Relaxed structures: La5AlSe8

In La5AlSe8, one Se atom in 16 (site 1 of 2) was replaced by P or Br. All runs used one cell of 28 atoms, in which the atoms and the lattice relaxed.

La5AlSe8 (I-4), relaxed in N12 (VASP):
{"group": "I-4", "cell": {"a": 8.974, "c": 8.912}, "sites": [["Al", "2d", 0, 0.5, 0.75], ["La", "2a", 0, 0, 0], ["La", "8g", 0.1304, 0.7504, 0.3798], ["Se", "8g", 0.0739, 0.826, 0.7034], ["Se", "8g", 0.0762, 0.6769, 0.0561]]}

La5AlSe8 (I-4), relaxed in r2SCAN (our DFT code):
{"group": "I-4", "cell": {"a": 9.13, "c": 9.084}, "sites": [["Al", "2d", 0, 0.5, 0.75], ["La", "2a", 0, 0, 0], ["La", "8g", 0.1313, 0.7517, 0.3796], ["Se", "8g", 0.0743, 0.8273, 0.7011], ["Se", "8g", 0.0748, 0.6801, 0.0601]]}

La5AlSe8 (I-4), relaxed in HSE06 (our DFT code):
{"group": "I-4", "cell": {"a": 9.087, "c": 9.038}, "sites": [["Al", "2d", 0, 0.5, 0.75], ["La", "2a", 0, 0, 0], ["La", "8g", 0.1313, 0.7521, 0.3788], ["Se", "8g", 0.0751, 0.6786, 0.0583], ["Se", "8g", 0.0758, 0.8287, 0.7017]]}

P substituting for Se (site 1 of 2) in La5AlSe8 (I-4), 1 in 16, relaxed in PBEsol (our DFT code):
28
Lattice="0.0554 0.0339 8.9423 0.0445 -8.9451 -0.0341 8.9027 -0.0446 0.0558" pbc="T T T"
Se 8.297 -6.014 0.459
Se 0.717 -2.835 0.526
La 2.326 -5.631 1.109
La 6.695 -3.326 1.071
Se 5.22 -6.03 1.817
Se 3.809 -2.935 1.84
Al 4.518 -0.013 2.289
Se 1.575 -8.236 2.594
Se 7.356 -0.649 2.682
La 1.165 -2.204 3.407
La 7.844 -6.694 3.475
Se 1.611 -5.137 3.943
Se 7.361 -3.762 3.972
La 4.492 -4.46 4.458
Se 5.223 -7.341 4.982
Se 3.793 -1.572 4.978
La 2.266 -7.794 5.499
La 6.734 -1.154 5.588
P 8.375 -7.389 6.328
Se 0.669 -1.475 6.312
Al 0.125 -5.101 6.898
Se 2.754 -5.033 7.078
Se 5.992 -3.853 7.119
La 5.746 -6.74 7.846
La 3.322 -2.182 7.886
Se 3.002 -8.18 8.395
Se 6.073 -0.716 8.478
La 0.101 -8.866 8.884

P substituting for Se (site 1 of 2) in La5AlSe8 (I-4), 1 in 16, relaxed in N12 (VASP):
28
Lattice="0.1111 0.0223 8.9431 0.1232 -8.9999 -0.0224 8.9299 -0.1233 0.1114" pbc="T T T"
Se 8.409 -6.123 0.526
Se 0.73 -2.787 0.558
La 2.437 -5.723 1.128
La 6.745 -3.407 1.074
Se 5.296 -6.168 1.84
Se 3.895 -2.997 1.847
Al 4.75 -9.054 2.498
Se 1.606 -8.301 2.613
Se 7.265 -0.646 2.743
La 1.26 -2.233 3.399
La 7.952 -6.776 3.568
Se 1.698 -5.172 3.925
Se 7.43 -3.835 3.962
La 4.57 -4.517 4.478
Se 5.319 -7.406 5.027
Se 3.901 -1.626 4.998
La 2.367 -7.867 5.49
La 6.838 -1.257 5.652
Se 0.739 -1.502 6.281
P 8.507 -7.556 6.362
Al 0.26 -5.325 7.004
Se 2.73 -5.052 7.102
Se 6.011 -3.957 7.173
La 5.93 -6.861 7.869
La 3.394 -2.193 7.929
Se 3.121 -8.253 8.363
Se 6.156 -0.776 8.502
La 9.16 -9.034 8.99

P substituting for Se (site 1 of 2) in La5AlSe8 (I-4), 1 in 16, relaxed in r2SCAN (our DFT code):
28
Lattice="0.1143 0.0471 9.0829 0.1642 -9.1894 -0.0473 9.1082 -0.1641 0.1144" pbc="T T T"
Se 8.641 -6.279 0.554
Se 0.72 -2.755 0.582
La 2.566 -5.929 1.142
La 6.885 -3.504 1.07
Se 5.462 -6.25 1.822
Se 3.975 -3.09 1.832
Al 4.74 -0.202 2.537
Se 1.6 -8.484 2.656
Se 7.358 -0.674 2.815
La 1.32 -2.302 3.448
La 8.119 -6.946 3.6
Se 1.797 -5.281 3.933
Se 7.6 -3.95 3.992
La 4.691 -4.616 4.544
Se 5.428 -7.493 5.134
Se 4.009 -1.683 5.085
La 2.435 -8.014 5.534
La 7.003 -1.376 5.74
Se 0.767 -1.492 6.34
P 8.725 -7.665 6.445
Al 0.305 -5.391 7.149
Se 2.782 -5.123 7.239
Se 6.112 -4.054 7.294
La 6.095 -7.023 7.984
La 3.444 -2.238 8.039
Se 3.207 -8.43 8.434
Se 6.308 -0.801 8.587
La 9.375 -9.221 9.111

P substituting for Se (site 1 of 2) in La5AlSe8 (I-4), 1 in 16, relaxed in HSE06 (our DFT code):
28
Lattice="0.0748 0.0418 9.0531 0.0768 -9.1001 -0.0418 9.0453 -0.0769 0.0751" pbc="T T T"
Se 8.487 -6.147 0.509
Se 0.708 -2.815 0.552
La 2.442 -5.785 1.134
La 6.802 -3.397 1.073
Se 5.348 -6.148 1.811
Se 3.888 -3.018 1.829
Al 4.66 -0.057 2.361
Se 1.601 -8.382 2.645
Se 7.442 -0.655 2.764
La 1.216 -2.241 3.436
La 7.999 -6.833 3.545
Se 1.69 -5.213 3.944
Se 7.478 -3.858 3.986
La 4.587 -4.542 4.507
Se 5.316 -7.44 5.076
Se 3.9 -1.634 5.058
La 2.321 -7.918 5.555
La 6.876 -1.255 5.681
Se 0.71 -1.466 6.348
P 8.551 -7.496 6.411
Al 0.201 -5.271 7.094
Se 2.737 -5.103 7.194
Se 6.038 -3.946 7.241
La 5.924 -6.884 7.933
La 3.367 -2.223 7.982
Se 3.084 -8.34 8.452
Se 6.218 -0.732 8.561
La 0.159 -8.996 8.977

Br substituting for Se (site 1 of 2) in La5AlSe8 (I-4), 1 in 16, relaxed in PBEsol (our DFT code):
28
Lattice="-0.0161 -0.0049 8.9453 -0.016 -8.9562 0.0049 8.9735 0.0161 -0.0162" pbc="T T T"
La 0.015 -0.047 0.079
Se 8.24 -6.066 0.453
Se 0.685 -2.949 0.475
La 2.222 -5.649 1.072
La 6.693 -3.302 1.075
Se 5.123 -6.005 1.847
Se 3.792 -2.908 1.821
Al 4.467 -0.039 2.208
Se 1.514 -8.298 2.649
Se 7.421 -0.678 2.633
La 7.777 -6.7 3.307
La 1.148 -2.262 3.396
Se 1.557 -5.188 3.967
Se 7.377 -3.8 3.957
La 4.471 -4.482 4.481
Se 5.233 -7.385 4.999
Se 3.76 -1.575 4.961
La 2.329 -7.79 5.492
La 6.674 -1.217 5.499
Br 8.329 -7.359 6.259
Se 0.638 -1.524 6.294
Al 0.018 -4.224 6.851
Se 2.922 -5.165 7.111
Se 6.017 -3.801 7.117
La 5.559 -6.693 7.916
La 3.311 -2.249 7.856
Se 2.854 -8.271 8.441
Se 6.081 -0.663 8.399

Br substituting for Se (site 1 of 2) in La5AlSe8 (I-4), 1 in 16, relaxed in N12 (VASP):
28
Lattice="-0.048 0.0234 8.9476 -0.0222 -8.9956 -0.0234 9.0161 0.0222 -0.0481" pbc="T T T"
La 0.019 -0.064 0.071
Se 8.271 -6.129 0.426
Se 0.654 -2.97 0.484
La 2.2 -5.701 1.017
La 6.708 -3.268 1.064
Se 5.115 -5.945 1.807
Se 3.814 -2.802 1.785
Al 4.399 -0.078 2.049
Se 1.552 -8.383 2.614
Se 7.453 -0.641 2.61
La 7.776 -6.704 3.268
La 1.132 -2.282 3.421
Se 1.592 -5.207 3.887
Se 7.392 -3.804 3.923
La 4.487 -4.476 4.457
Se 5.255 -7.355 4.999
Se 3.763 -1.571 4.963
La 2.368 -7.795 5.428
La 6.668 -1.201 5.452
Br 8.411 -7.382 6.187
Se 0.583 -1.572 6.299
Al 8.941 -4.133 6.888
Se 2.928 -5.151 7.094
Se 6.072 -3.813 7.114
La 3.274 -2.251 7.825
La 5.546 -6.696 7.934
Se 2.825 -8.31 8.397
Se 6.092 -0.631 8.353

Br substituting for Se (site 1 of 2) in La5AlSe8 (I-4), 1 in 16, relaxed in HSE06 (our DFT code):
28
Lattice="-0.0477 0.0058 9.0489 -0.056 -9.0989 -0.0059 9.1339 0.0561 -0.0478" pbc="T T T"
La 0.025 -0.074 0.084
Se 8.361 -6.185 0.462
Se 0.654 -3.005 0.519
La 2.216 -5.761 1.05
La 6.785 -3.285 1.073
Se 5.165 -5.996 1.833
Se 3.859 -2.847 1.794
Al 4.447 -0.086 2.152
Se 1.512 -8.445 2.678
Se 7.585 -0.655 2.657
La 7.825 -6.783 3.318
La 1.151 -2.277 3.463
Se 1.602 -5.237 3.94
Se 7.46 -3.846 3.955
La 4.528 -4.522 4.523
Se 3.797 -1.581 5.04
Se 5.308 -7.439 5.086
La 2.378 -7.856 5.51
La 6.739 -1.23 5.514
Br 8.52 -7.422 6.248
Se 0.574 -1.578 6.363
Al 9.046 -4.195 6.878
Se 2.966 -5.224 7.2
Se 6.089 -3.833 7.21
La 3.279 -2.291 7.92
La 5.604 -6.748 8.034
Se 6.208 -0.611 8.425
Se 2.817 -8.412 8.484
